Relaxed point defects in Bi5As11O23 (P1)

Each is one defect in a periodic cell, named by the atoms that it adds and removes. Nearby atoms may have rearranged, and its site needn't be the most stable one. Unless it was free, the lattice is the bulk crystal's, which may come from another functional.

One Bi vacancy (As33Bi14O69, net moment 1 μB), relaxed in r2SCAN:
116
Lattice="-5.5412 0.0247 -10.8386 -11.0481 -12.9018 -21.6642 -2.575 -0.0139 21.6204" pbc="T T T"
O -13.344 -10.157 -24.346
As -13.388 -11.64 -23.376
O -15.111 -11.672 -22.857
O -12.862 -11.06 -21.756
As -15.685 -10.901 -21.316
As -11.13 -10.887 -21.293
As -10.802 -7.91 -20.451
O -11.216 -8.965 -19.132
Bi -12.982 -7.935 -18.315
As -12.847 -11.137 -18.002
O -9.83 -11.236 -17.671
O -14.452 -11.53 -17.331
O -12.078 -11.085 -16.397
O -10.398 -8.996 -16.311
As -10.348 -10.77 -16.004
As -15.057 -10.941 -15.712
As -10.273 -7.607 -15.235
Bi -8.288 -4.425 -14.801
O -11.989 -7.562 -14.658
O -9.718 -8.333 -13.706
O -12.23 -9.997 -13.581
As -8.02 -8.436 -13.127
As -12.542 -8.292 -13.083
O -8.673 -5.179 -12.811
As -17.01 -11.589 -12.663
As -12.402 -11.492 -12.645
As -10.4 -5.253 -12.425
O -14.134 -11.347 -12.181
O -6.004 -3.865 -11.374
O -16.444 -11.226 -11.003
O -11.863 -10.986 -11.002
O -9.803 -9.259 -11.011
O -14.813 -9.23 -10.572
As -14.723 -11.015 -10.5
As -9.872 -7.789 -9.952
O -6.167 -1.169 -10.038
Bi -7.725 -4.613 -9.494
O -11.545 -7.82 -9.446
O -6.876 -7.133 -9.441
O -8.048 -2.624 -8.688
O -10.349 -4.669 -8.628
O -5.769 -4.473 -8.575
O -9.295 -8.532 -8.423
O -13.825 -8.981 -8.087
As -16.259 -11.064 -7.467
O -8.231 -5.569 -7.524
Bi -11.866 -8.553 -7.416
As -11.699 -11.417 -7.138
As -9.963 -5.39 -7.063
As -5.326 -5.299 -7.064
Bi -5.273 -1.923 -6.702
O -13.417 -11.584 -6.616
O -9.888 -3.94 -6.039
O -5.457 -3.914 -5.95
O -7.78 -1.776 -5.953
O -3.249 -1.803 -5.923
O -15.712 -10.627 -5.803
O -11.183 -11.181 -5.392
O -13.472 -9.201 -5.319
O -9.355 -9.195 -5.332
As -14.102 -10.905 -5.089
O -5.65 -1.161 -4.726
As -13.806 -7.703 -4.403
As -7.378 -1.046 -4.368
As -2.818 -1.034 -4.369
As -9.329 -7.707 -4.328
Bi -7.295 -4.476 -3.95
O -11.017 -7.663 -3.772
O -7.535 -2.482 -3.294
O -2.889 -2.457 -3.27
O -9.82 -4.634 -3.168
O -5.272 -4.526 -3.159
O -8.725 -8.302 -2.763
O -13.315 -8.227 -2.766
O -11.336 -10.048 -2.651
As -11.631 -8.337 -2.175
O -7.676 -5.222 -1.956
As -9.396 -5.302 -1.564
O -13.179 -11.572 -1.294
Bi -4.782 -1.851 -1.237
O -9.541 -3.819 -0.561
O -4.995 -3.844 -0.523
O -7.32 -1.668 -0.523
O -2.763 -1.736 -0.436
O -13.552 -9.175 -0.147
O -5.189 -1.113 0.738
As -6.912 -1.088 1.127
As -2.351 -1.141 1.209
Bi -6.823 -4.612 1.399
Bi -11.331 -4.495 1.36
As -9.607 -8.399 1.833
O -7.031 -2.612 2.069
O -9.331 -4.66 2.169
O -10.856 -9.485 2.581
O -7.227 -5.357 3.393
O -11.734 -5.247 3.353
As -8.958 -5.377 3.767
Bi -4.258 -1.952 4.095
Bi -8.803 -1.929 4.071
O -9.066 -3.911 4.796
O -6.803 -1.929 4.905
O -4.664 -1.221 6.092
As -6.394 -1.128 6.458
O -9.991 -7.889 6.856
Bi -6.306 -4.523 6.875
O -8.831 -4.656 7.607
O -6.513 -2.542 7.568
O -6.707 -5.27 8.851
As -8.438 -5.345 9.211
Bi -3.801 -1.869 9.535
Bi -8.377 -1.867 9.577
O -6.341 -1.723 10.335
O -4.181 -1.114 11.515
As -5.898 -1.065 11.942
O -5.973 -2.56 12.932
O -3.675 -1.102 16.851
